Relaxed structures from a DFT study of Si2 adsorbed on Co/Si-terminated CoSi(100)

They can include metastable forms and reference structures, such as a clean host or a free molecule. Learned potentials proposed many of the starting structures, and made any amorphous part.

A slab (Co48Si50), relaxed in rev-vdW-DF2 with the first 48 atoms held:
98
Lattice="12.4992 0 0 -3.1248 9.3744 0 0 0 22.5" pbc="T T F"
Co 0 2.219 6
Co 6.25 2.219 6
Co 3.125 5.344 6
Co 9.374 5.344 6
Co 0 8.469 6
Co 6.25 8.469 6
Si 0.983 0 6.055
Si 7.232 0 6.055
Si 4.107 3.125 6.055
Si 10.357 3.125 6.055
Si 0.983 6.25 6.055
Si 7.232 6.25 6.055
Si 4.687 0.58 6.874
Si 10.937 0.58 6.874
Co 2.468 1.562 6.929
Co 8.718 1.562 6.929
Si 1.562 3.704 6.874
Si 7.812 3.704 6.874
Co -0.657 4.687 6.929
Co 5.593 4.687 6.929
Si -1.562 6.829 6.874
Si 4.687 6.829 6.874
Co 2.468 7.812 6.929
Co 8.718 7.812 6.929
Co 4.687 2.468 8.21
Co 10.937 2.468 8.21
Co 1.562 5.593 8.21
Co 7.812 5.593 8.21
Co -1.562 8.718 8.21
Co 4.687 8.718 8.21
Si 0.58 1.562 8.264
Si 6.829 1.562 8.264
Si 3.704 4.687 8.264
Si 9.954 4.687 8.264
Si 0.58 7.812 8.264
Si 6.829 7.812 8.264
Co 5.344 0 9.139
Co 11.594 0 9.139
Si 3.125 0.983 9.084
Si 9.374 0.983 9.084
Co 2.219 3.125 9.139
Co 8.469 3.125 9.139
Si 0 4.107 9.084
Si 6.25 4.107 9.084
Co -0.906 6.25 9.139
Co 5.344 6.25 9.139
Si 3.125 7.232 9.084
Si 9.374 7.232 9.084
Co 0.024 2.208 10.412
Co 6.258 2.215 10.428
Co 3.133 5.332 10.43
Co 9.372 5.351 10.413
Co 0.025 8.455 10.414
Co 6.255 8.474 10.426
Si 7.232 0.004 10.512
Si 4.114 3.122 10.502
Si 10.362 3.13 10.47
Si 0.987 6.241 10.492
Si 7.22 6.267 10.493
Si -2.124 9.348 10.457
Si 4.703 0.564 11.309
Si 10.928 0.565 11.312
Co 2.528 1.536 11.291
Co 8.728 1.557 11.344
Si 1.569 3.691 11.329
Si 7.809 3.693 11.314
Co -0.638 4.675 11.304
Co 5.601 4.652 11.331
Si -1.55 6.817 11.307
Si 4.688 6.812 11.309
Co 2.479 7.775 11.318
Co 8.715 7.821 11.326
Si 0.661 1.472 12.596
Co 4.738 2.483 12.644
Co 11.003 2.487 12.568
Co 1.598 5.611 12.629
Co 7.821 5.639 12.597
Co -1.525 8.695 12.579
Co 4.74 8.727 12.624
Si 9.926 4.768 12.672
Si 6.879 1.56 12.9
Si 3.695 4.629 12.874
Si 0.586 7.769 12.86
Si 6.879 7.821 12.914
Co 5.329 6.185 13.403
Co 2.212 9.314 13.399
Co 11.624 0.054 13.495
Si 3.214 0.919 13.488
Si 9.454 0.956 13.513
Co 2.107 3.009 13.509
Co 8.547 3.109 13.479
Si 6.365 4.071 13.497
Si 0.081 4.153 13.53
Co -1.004 6.185 13.506
Si 3.219 7.182 13.472
Si 9.409 7.257 13.521
Si -0.168 1.973 14.792
Si 10.45 3.631 14.796

A slab (Co48Si50), relaxed in rev-vdW-DF2 with the first 48 atoms held:
98
Lattice="12.4992 0 0 -3.1248 9.3744 0 0 0 22.5" pbc="T T F"
Co 0 2.219 6
Co 6.25 2.219 6
Co 3.125 5.344 6
Co 9.374 5.344 6
Co 0 8.469 6
Co 6.25 8.469 6
Si 0.983 0 6.055
Si 7.232 0 6.055
Si 4.107 3.125 6.055
Si 10.357 3.125 6.055
Si 0.983 6.25 6.055
Si 7.232 6.25 6.055
Si 4.687 0.58 6.874
Si 10.937 0.58 6.874
Co 2.468 1.562 6.929
Co 8.718 1.562 6.929
Si 1.562 3.704 6.874
Si 7.812 3.704 6.874
Co -0.657 4.687 6.929
Co 5.593 4.687 6.929
Si -1.562 6.829 6.874
Si 4.687 6.829 6.874
Co 2.468 7.812 6.929
Co 8.718 7.812 6.929
Co 4.687 2.468 8.21
Co 10.937 2.468 8.21
Co 1.562 5.593 8.21
Co 7.812 5.593 8.21
Co -1.562 8.718 8.21
Co 4.687 8.718 8.21
Si 0.58 1.562 8.264
Si 6.829 1.562 8.264
Si 3.704 4.687 8.264
Si 9.954 4.687 8.264
Si 0.58 7.812 8.264
Si 6.829 7.812 8.264
Co 5.344 0 9.139
Co 11.594 0 9.139
Si 3.125 0.983 9.084
Si 9.374 0.983 9.084
Co 2.219 3.125 9.139
Co 8.469 3.125 9.139
Si 0 4.107 9.084
Si 6.25 4.107 9.084
Co -0.906 6.25 9.139
Co 5.344 6.25 9.139
Si 3.125 7.232 9.084
Si 9.374 7.232 9.084
Co 0.014 2.21 10.426
Co 6.245 2.229 10.404
Co 3.138 5.35 10.425
Co 9.386 5.327 10.429
Co 0.01 8.462 10.426
Co 6.275 8.462 10.429
Si 4.098 3.142 10.483
Si 10.36 3.12 10.498
Si 7.239 6.24 10.496
Si 0.979 6.252 10.501
Si -2.137 9.367 10.503
Si 4.117 9.37 10.461
Si 4.683 0.559 11.318
Si 10.963 0.566 11.298
Co 2.491 1.528 11.326
Co 8.752 1.535 11.311
Si 1.567 3.684 11.303
Si 7.834 3.69 11.321
Co -0.643 4.652 11.32
Co 5.595 4.697 11.326
Si -1.554 6.806 11.307
Si 4.695 6.831 11.31
Co 2.475 7.808 11.33
Co 8.753 7.769 11.309
Si 6.786 1.612 12.592
Co 4.695 2.506 12.588
Co 10.976 2.48 12.627
Co 1.596 5.592 12.612
Co 7.837 5.567 12.629
Co -1.49 8.727 12.625
Co 4.761 8.747 12.583
Si 6.908 7.778 12.833
Si 0.618 1.544 12.857
Si 9.951 4.614 12.888
Si 3.741 4.673 12.861
Si 0.628 7.816 12.898
Co 2.218 3.066 13.409
Co -0.919 6.184 13.4
Co 8.498 9.304 13.396
Si 3.254 0.943 13.507
Si 9.541 0.893 13.511
Co 8.37 2.943 13.528
Si 0.089 4.05 13.472
Si 6.281 4.082 13.509
Co 5.347 6.253 13.481
Si 3.116 7.142 13.458
Si 9.48 7.173 13.473
Co 2.329 9.359 13.497
Si 7.353 0.899 14.827
Si 4.945 7.958 14.903

A slab (Co48Si50), relaxed in rev-vdW-DF2 with the first 48 atoms held:
98
Lattice="12.4992 0 0 -3.1248 9.3744 0 0 0 22.5" pbc="T T F"
Co 0 2.219 6
Co 6.25 2.219 6
Co 3.125 5.344 6
Co 9.374 5.344 6
Co 0 8.469 6
Co 6.25 8.469 6
Si 0.983 0 6.055
Si 7.232 0 6.055
Si 4.107 3.125 6.055
Si 10.357 3.125 6.055
Si 0.983 6.25 6.055
Si 7.232 6.25 6.055
Si 4.687 0.58 6.874
Si 10.937 0.58 6.874
Co 2.468 1.562 6.929
Co 8.718 1.562 6.929
Si 1.562 3.704 6.874
Si 7.812 3.704 6.874
Co -0.657 4.687 6.929
Co 5.593 4.687 6.929
Si -1.562 6.829 6.874
Si 4.687 6.829 6.874
Co 2.468 7.812 6.929
Co 8.718 7.812 6.929
Co 4.687 2.468 8.21
Co 10.937 2.468 8.21
Co 1.562 5.593 8.21
Co 7.812 5.593 8.21
Co -1.562 8.718 8.21
Co 4.687 8.718 8.21
Si 0.58 1.562 8.264
Si 6.829 1.562 8.264
Si 3.704 4.687 8.264
Si 9.954 4.687 8.264
Si 0.58 7.812 8.264
Si 6.829 7.812 8.264
Co 5.344 0 9.139
Co 11.594 0 9.139
Si 3.125 0.983 9.084
Si 9.374 0.983 9.084
Co 2.219 3.125 9.139
Co 8.469 3.125 9.139
Si 0 4.107 9.084
Si 6.25 4.107 9.084
Co -0.906 6.25 9.139
Co 5.344 6.25 9.139
Si 3.125 7.232 9.084
Si 9.374 7.232 9.084
Co 0.003 2.219 10.404
Co 6.264 2.212 10.427
Co 3.131 5.33 10.426
Co 9.386 5.354 10.432
Co 0.02 8.459 10.422
Co 6.257 8.466 10.424
Si 4.111 3.12 10.497
Si 10.349 3.145 10.479
Si 0.983 6.242 10.497
Si 7.229 6.26 10.506
Si -2.128 9.359 10.469
Si 4.11 9.37 10.501
Si 4.711 0.568 11.291
Si 10.928 0.561 11.307
Co 2.52 1.539 11.303
Co 8.737 1.541 11.317
Si 1.566 3.696 11.323
Si 7.814 3.702 11.302
Co -0.648 4.677 11.316
Co 5.6 4.651 11.316
Si -1.566 6.831 11.308
Si 4.696 6.805 11.303
Co 2.494 7.77 11.308
Co 8.716 7.822 11.334
Si 0.59 1.567 12.571
Co 4.735 2.488 12.633
Co 10.946 2.465 12.591
Co 1.604 5.593 12.627
Co 7.852 5.623 12.617
Co 4.751 8.721 12.615
Co -1.508 8.757 12.607
Si 0.625 7.796 12.837
Si 6.867 1.553 12.855
Si 3.7 4.619 12.87
Si 9.982 4.703 12.858
Si 6.896 7.819 12.928
Co 8.467 3.082 13.406
Co 5.333 6.185 13.395
Co -0.949 6.266 13.427
Co 2.251 9.307 13.379
Si 3.301 0.919 13.502
Si 9.427 0.943 13.496
Co 2.094 3.004 13.515
Si 6.35 4.068 13.473
Si 0.022 4.203 13.542
Si 3.228 7.171 13.461
Si 9.438 7.223 13.502
Co 11.65 0.061 13.557
Si 1.282 0.589 14.779
Si -0.544 2.189 14.789
